Relaxed structures from a DFT study of the aqueous cleavage of the Si-Si bond of Si(SiH3)2(OH)-SiH3 (a cluster model of silicon) by HF with H3O⁺; 3 further explicit waters, its parts already together

They can include metastable forms and fragments. Learned potentials proposed many of the starting structures.

The reactants' complex (1 F, 20 H, 5 O and 4 Si atoms, charge +1, singlet), relaxed in B3LYP-D4 in a continuum of water:
30
pbc="F F F"
O 0.246 0.136 -0.053
Si -0.852 -0.336 -1.265
Si -3.04 -0.088 -0.436
Si -0.518 1.011 -3.165
Si -0.337 -2.582 -1.716
F 3.136 -1.451 1.927
O 2.929 -0.429 -0.228
O 0.315 1.261 3.486
O 0.598 -0.937 2.311
O -0.033 2.547 1.061
H 0.167 1.071 0.29
H -3.249 -0.955 0.754
H -4.024 -0.46 -1.486
H -3.273 1.326 -0.037
H -0.755 2.441 -2.833
H 0.874 0.864 -3.667
H -1.464 0.603 -4.237
H -1.248 -3.086 -2.777
H -0.507 -3.411 -0.494
H 1.069 -2.702 -2.185
H 0.4 -0.64 1.364
H 1.972 -0.178 -0.272
H 3.094 -1.031 0.972
H 3.071 -1.06 -0.953
H 0.144 1.843 2.707
H -0.48 1.317 4.04
H 1.565 -1.187 2.31
H 0.483 -0.058 2.883
H -0.901 2.945 0.883
H 0.615 3.228 0.816

The products' complex (1 F, 20 H, 5 O and 4 Si atoms, charge +1, singlet), relaxed in B3LYP-D4 in a continuum of water:
30
pbc="F F F"
O -0.985 0.867 0.523
Si -2.302 0.218 -0.223
Si -2.768 -1.968 0.533
Si -2.001 0.521 -2.538
Si 1.387 -2.032 0.182
F -3.598 1.125 0.219
O 2.074 0.906 -2.358
O 1.193 2.01 -0.221
O 2.478 1.345 1.946
O -0.035 0.48 2.904
H 0 -0.461 3.136
H -1.874 -2.937 -0.15
H -2.561 -2.06 2.002
H -4.179 -2.305 0.213
H -0.861 -0.312 -2.999
H -1.709 1.95 -2.826
H -3.23 0.112 -3.264
H 2.59 -1.217 0.477
H 0.665 -1.45 -0.974
H 1.8 -3.42 -0.144
H 2.014 1.508 -3.118
H 2.94 2.061 2.413
H 1.516 0.146 -2.594
H 0.497 -2.049 1.367
H 0.288 1.594 -0.013
H 1.784 1.775 0.569
H 3.138 0.64 1.829
H 1.558 1.562 -1.072
H -0.715 0.66 1.478
H 0.894 0.73 2.703

An intermediate (1 F, 20 H, 5 O and 4 Si atoms, charge +1, singlet), relaxed in B3LYP-D4 in a continuum of water:
30
pbc="F F F"
O -1.06 0.303 -0.328
Si 0.547 0.974 -0.674
Si 1.351 2.693 0.722
Si 1.98 -0.263 -2.078
Si -0.254 2.443 -2.449
F 1.047 -0.183 0.694
O 0.43 -2.68 1.055
O -1.823 0.207 2.157
O -1.2 -1.98 3.133
O -1.361 -2.243 -0.63
H -1.293 -1.221 -0.581
H 1.405 4.022 0.051
H 2.704 2.421 1.284
H 0.414 2.823 1.877
H 1.284 -1.531 -2.449
H 3.274 -0.645 -1.445
H 2.294 0.448 -3.349
H -1.286 3.458 -2.057
H -0.826 1.766 -3.659
H 0.912 3.235 -2.95
H 0.845 -1.782 0.953
H -0.599 -2.41 2.477
H 1.127 -3.345 0.936
H -1.785 0.74 -0.803
H -1.557 -0.747 2.588
H -1.354 0.91 2.642
H -1.974 -2.562 3.211
H -1.506 0.242 1.189
H -1.13 -2.514 -1.538
H -0.606 -2.578 0.019
